Relaxed structures: Si0.90625Sn0.09375/Si0.8125Ge0.1875 on Si0.21875Ge0.78125(001)

Each layer is strained to the substrate's lattice, and an alloy is one quasirandom cell.

Bulk Si0.90625Sn0.09375, strained in its (001) plane (29 Si and 3 Sn atoms), relaxed in r2SCAN+rVV10:
32
Lattice="7.9224 0 0 0 7.9224 0 0 0 10.9557" pbc="T T T"
Si 0.022 3.98 0.713
Si 0.043 7.915 0.738
Si 3.925 0.094 0.836
Si 3.94 3.872 0.81
Si 5.96 0.02 2.086
Si 5.958 3.94 2.082
Si 1.964 3.963 2.109
Si 1.965 7.92 2.111
Si 1.962 1.96 3.423
Si 5.94 5.939 3.422
Si 1.98 5.959 3.401
Si 5.96 1.981 3.45
Si 0.037 5.953 4.738
Si 3.921 5.952 4.742
Si 0.02 1.96 4.76
Si 3.939 1.96 4.766
Si 0.132 3.952 6.012
Si 3.823 3.971 6.043
Si 0.023 0 6.105
Si 3.941 7.898 6.134
Sn 5.957 4.046 7.41
Si 5.965 7.842 7.405
Si 1.961 0.012 7.505
Si 1.955 3.943 7.498
Si 1.869 5.941 8.798
Si 1.972 1.976 8.909
Si 6.071 6.067 8.895
Sn 5.934 1.873 9.012
Si 0.032 5.969 10.291
Sn 3.947 5.961 10.287
Si 0.132 1.972 10.394
Si 3.817 1.968 10.404

A superlattice of the two layers (9 Ge, 84 Si and 3 Sn atoms), relaxed in r2SCAN:
96
Lattice="7.9224 0 0 0 7.9224 0 0 0 32.53" pbc="T T T"
Si 0.006 3.957 0.748
Si 3.956 3.96 0.731
Si 3.978 7.914 0.711
Si 7.906 7.918 0.729
Si 1.988 7.919 2.01
Si 1.988 3.956 2.073
Si 5.935 3.958 2.08
Si 5.935 7.915 2.086
Si 1.995 1.943 3.37
Si 5.929 1.977 3.422
Si 5.938 5.935 3.436
Si 1.984 5.969 3.351
Si 0.027 1.952 4.701
Si 0.05 5.955 4.718
Si 3.91 5.954 4.73
Si 3.936 1.953 4.762
Si 0.14 3.941 5.98
Si 3.817 3.97 6.033
Si 0.028 0.005 6.081
Si 3.939 7.896 6.131
Sn 5.963 4.042 7.396
Si 5.97 7.844 7.395
Si 1.958 0.015 7.497
Si 1.952 3.938 7.488
Si 1.866 5.941 8.788
Si 1.971 1.976 8.907
Si 6.074 6.069 8.89
Sn 5.933 1.87 9.017
Si 0.038 5.973 10.289
Sn 3.942 5.967 10.288
Si 0.139 1.97 10.4
Si 3.809 1.964 10.413
Si 0.025 3.986 11.666
Si 0.058 7.915 11.709
Si 3.906 0.095 11.817
Si 3.937 3.874 11.77
Si 5.964 0.026 13.031
Si 5.963 3.943 13.033
Si 1.958 3.973 13.074
Si 1.957 7.921 13.138
Si 1.95 2.002 14.427
Si 5.973 1.98 14.399
Si 1.977 5.929 14.425
Si 5.944 5.95 14.358
Si 3.967 1.99 15.717
Si 3.97 5.941 15.72
Si 7.911 5.94 15.731
Si 7.916 1.99 15.772
Si 3.937 0.002 17.047
Si 3.992 3.966 17.056
Si 7.892 3.975 17.081
Si 0.022 7.916 17.072
Ge 1.988 3.968 18.427
Si 5.935 3.988 18.42
Si 1.987 7.92 18.424
Ge 5.934 7.9 18.409
Si 1.985 1.958 19.788
Ge 5.937 2.006 19.799
Si 5.933 5.922 19.788
Si 1.988 5.969 19.792
Si 0.027 1.98 21.138
Si 3.965 5.944 21.131
Si 7.919 5.944 21.108
Si 3.933 1.98 21.156
Si 0.005 3.97 22.452
Si 3.957 3.969 22.475
Si 3.964 7.916 22.477
Si 7.92 7.915 22.453
Si 5.952 0 23.803
Si 1.971 3.991 23.788
Si 5.952 3.961 23.803
Si 1.971 7.894 23.788
Ge 1.953 1.985 25.138
Si 5.969 1.976 25.14
Si 1.953 5.939 25.135
Si 5.968 5.946 25.136
Ge 3.988 1.979 26.526
Si 7.897 1.979 26.522
Si 0.003 5.942 26.493
Ge 3.956 5.942 26.495
Si 7.899 3.969 27.837
Si 0.024 7.914 27.841
Si 3.983 3.97 27.883
Si 3.937 7.912 27.887
Ge 1.97 3.959 29.225
Si 5.951 3.992 29.199
Si 1.971 7.919 29.227
Ge 5.952 7.887 29.209
Si 1.974 1.954 30.593
Ge 5.949 2.011 30.576
Si 5.95 5.909 30.589
Si 1.973 5.962 30.59
Si 0.016 1.98 31.944
Si 3.945 1.981 31.929
Si 3.965 5.933 31.91
Si 7.919 5.934 31.932
